Relaxed structures: Fr2Pd3Te4

In Fr2Pd3Te4, one Fr atom in 8 was replaced by Sr, Cs or Ba. All runs used one cell of 36 atoms, in which the atoms and the lattice relaxed.

Fr2Pd3Te4 (Fmmm), relaxed in r2SCAN+D3(BJ):
{"group": "Fmmm", "cell": {"a": 6.931, "b": 11.983, "c": 14.666}, "sites": [["Fr", "8i", 0, 0, 0.3544], ["Pd", "4a", 0, 0, 0], ["Pd", "8e", 0.25, 0.25, 0], ["Te", "16m", 0, 0.1671, 0.1171]]}

Sr substituting for Fr in Fr2Pd3Te4 (Fmmm), 1 in 8, relaxed in r2SCAN:
{"group": "Imm2", "cell": {"a": 11.857, "b": 13.789, "c": 15.489}, "sites": [["Fr", "2a", 0, 0, 0.8246], ["Fr", "2b", 0, 0.5, 0.153], ["Fr", "2b", 0, 0.5, 0.8573], ["Fr", "4d", 0, 0.2459, 0.3527], ["Fr", "4d", 0, 0.2518, 0.6457], ["Pd", "2a", 0, 0, 0.5021], ["Pd", "2b", 0, 0.5, 0.5064], ["Pd", "4d", 0, 0.2362, 0.0027], ["Pd", "8e", 0.2398, 0.1184, 0.004], ["Pd", "8e", 0.2458, 0.3707, 0.0016], ["Sr", "2a", 0, 0, 0.0813], ["Te", "4c", 0.1645, 0.5, 0.3918], ["Te", "4c", 0.1695, 0, 0.392], ["Te", "4c", 0.1701, 0.5, 0.6191], ["Te", "4c", 0.172, 0, 0.6107], ["Te", "8e", 0.1638, 0.2455, 0.1172], ["Te", "8e", 0.165, 0.2447, 0.8887]]}

Sr substituting for Fr in Fr2Pd3Te4 (Fmmm), 1 in 8, relaxed in PBEsol:
{"group": "Imm2", "cell": {"a": 11.689, "b": 13.588, "c": 14.915}, "sites": [["Fr", "2a", 0, 0, 0.1512], ["Fr", "2a", 0, 0, 0.8588], ["Fr", "2b", 0, 0.5, 0.8269], ["Fr", "4d", 0, 0.2489, 0.6448], ["Fr", "4d", 0, 0.2527, 0.3549], ["Pd", "2a", 0, 0, 0.5088], ["Pd", "2b", 0, 0.5, 0.5002], ["Pd", "4d", 0, 0.2662, 0.0027], ["Pd", "8e", 0.2373, 0.3825, 0.0052], ["Pd", "8e", 0.2458, 0.1293, 0.9993], ["Sr", "2b", 0, 0.5, 0.0874], ["Te", "4c", 0.1644, 0, 0.3896], ["Te", "4c", 0.1688, 0.5, 0.3853], ["Te", "4c", 0.1709, 0, 0.6248], ["Te", "4c", 0.1726, 0.5, 0.6123], ["Te", "8e", 0.1647, 0.2519, 0.1209], ["Te", "8e", 0.165, 0.2569, 0.8841]]}

Cs substituting for Fr in Fr2Pd3Te4 (Fmmm), 1 in 8, relaxed in r2SCAN:
{"group": "Imm2", "cell": {"a": 12.029, "b": 13.986, "c": 15.141}, "sites": [["Cs", "2b", 0, 0.5, 0.1452], ["Fr", "2a", 0, 0, 0.1464], ["Fr", "2a", 0, 0, 0.8534], ["Fr", "2b", 0, 0.5, 0.8538], ["Fr", "4d", 0, 0.25, 0.3536], ["Fr", "4d", 0, 0.25, 0.6465], ["Pd", "2a", 0, 0, 0.5007], ["Pd", "2b", 0, 0.5, 0.5003], ["Pd", "4d", 0, 0.2504, 0.9997], ["Pd", "8e", 0.2497, 0.3752, 0], ["Pd", "8e", 0.2499, 0.1251, 0], ["Te", "4c", 0.1665, 0, 0.3873], ["Te", "4c", 0.1669, 0.5, 0.3871], ["Te", "4c", 0.1674, 0.5, 0.6131], ["Te", "4c", 0.168, 0, 0.6133], ["Te", "8e", 0.1667, 0.2504, 0.1129], ["Te", "8e", 0.1673, 0.2501, 0.8868]]}

Cs substituting for Fr in Fr2Pd3Te4 (Fmmm), 1 in 8, relaxed in PBEsol:
{"group": "Imm2", "cell": {"a": 11.871, "b": 13.782, "c": 14.629}, "sites": [["Cs", "2b", 0, 0.5, 0.1446], ["Fr", "2a", 0, 0, 0.1455], ["Fr", "2a", 0, 0, 0.8545], ["Fr", "2b", 0, 0.5, 0.8545], ["Fr", "4d", 0, 0.2499, 0.3546], ["Fr", "4d", 0, 0.25, 0.6455], ["Pd", "2a", 0, 0, 0.5005], ["Pd", "2b", 0, 0.5, 0.5001], ["Pd", "4d", 0, 0.2502, 0.9999], ["Pd", "8e", 0.2497, 0.3752, 0.0001], ["Pd", "8e", 0.25, 0.1251, 0.9999], ["Te", "4c", 0.1671, 0, 0.3836], ["Te", "4c", 0.1672, 0.5, 0.3833], ["Te", "4c", 0.1675, 0.5, 0.6165], ["Te", "4c", 0.168, 0, 0.6169], ["Te", "8e", 0.1671, 0.2502, 0.1166], ["Te", "8e", 0.1674, 0.2501, 0.8833]]}

Ba substituting for Fr in Fr2Pd3Te4 (Fmmm), 1 in 8, relaxed in r2SCAN:
{"group": "Imm2", "cell": {"a": 11.898, "b": 13.858, "c": 15.261}, "sites": [["Ba", "2a", 0, 0, 0.1102], ["Fr", "2a", 0, 0, 0.8328], ["Fr", "2b", 0, 0.5, 0.1499], ["Fr", "2b", 0, 0.5, 0.8556], ["Fr", "4d", 0, 0.2492, 0.3548], ["Fr", "4d", 0, 0.2505, 0.6466], ["Pd", "2a", 0, 0, 0.5005], ["Pd", "2b", 0, 0.5, 0.5069], ["Pd", "4d", 0, 0.2417, 0.0006], ["Pd", "8e", 0.2434, 0.1209, 0.003], ["Pd", "8e", 0.2477, 0.3718, 0.9996], ["Te", "4c", 0.1639, 0.5, 0.3908], ["Te", "4c", 0.1674, 0, 0.3876], ["Te", "4c", 0.1708, 0, 0.6113], ["Te", "4c", 0.1718, 0.5, 0.6198], ["Te", "8e", 0.164, 0.2474, 0.1165], ["Te", "8e", 0.1662, 0.2457, 0.8862]]}

Ba substituting for Fr in Fr2Pd3Te4 (Fmmm), 1 in 8, relaxed in PBEsol:
{"group": "Imm2", "cell": {"a": 11.733, "b": 13.653, "c": 14.679}, "sites": [["Ba", "2b", 0, 0.5, 0.1162], ["Fr", "2a", 0, 0, 0.1487], ["Fr", "2a", 0, 0, 0.8576], ["Fr", "2b", 0, 0.5, 0.8353], ["Fr", "4d", 0, 0.2498, 0.645], ["Fr", "4d", 0, 0.2499, 0.3564], ["Pd", "2a", 0, 0, 0.5089], ["Pd", "2b", 0, 0.5, 0.4992], ["Pd", "4d", 0, 0.2606, 0.0006], ["Pd", "8e", 0.2412, 0.38, 0.0041], ["Pd", "8e", 0.2479, 0.1283, 0.9976], ["Te", "4c", 0.1638, 0, 0.3881], ["Te", "4c", 0.1667, 0.5, 0.3811], ["Te", "4c", 0.1715, 0.5, 0.6134], ["Te", "4c", 0.1724, 0, 0.6253], ["Te", "8e", 0.1649, 0.2506, 0.1202], ["Te", "8e", 0.1663, 0.2558, 0.8816]]}

Ba substituting for Fr in Fr2Pd3Te4 (Fmmm), 1 in 8, relaxed in r2SCAN+D3(BJ):
{"group": "Imm2", "cell": {"a": 11.853, "b": 13.748, "c": 14.615}, "sites": [["Ba", "2b", 0, 0.5, 0.1304], ["Fr", "2a", 0, 0, 0.1477], ["Fr", "2a", 0, 0, 0.8573], ["Fr", "2b", 0, 0.5, 0.8401], ["Fr", "4d", 0, 0.2485, 0.3572], ["Fr", "4d", 0, 0.2502, 0.6451], ["Pd", "2a", 0, 0, 0.5073], ["Pd", "2b", 0, 0.5, 0.4987], ["Pd", "4d", 0, 0.2576, 0.9998], ["Pd", "8e", 0.2432, 0.3791, 0.0031], ["Pd", "8e", 0.2487, 0.128, 0.9974], ["Te", "4c", 0.1642, 0, 0.3859], ["Te", "4c", 0.1655, 0.5, 0.3787], ["Te", "4c", 0.1706, 0.5, 0.6149], ["Te", "4c", 0.1723, 0, 0.6253], ["Te", "8e", 0.1645, 0.2514, 0.1206], ["Te", "8e", 0.1667, 0.2549, 0.8801]]}
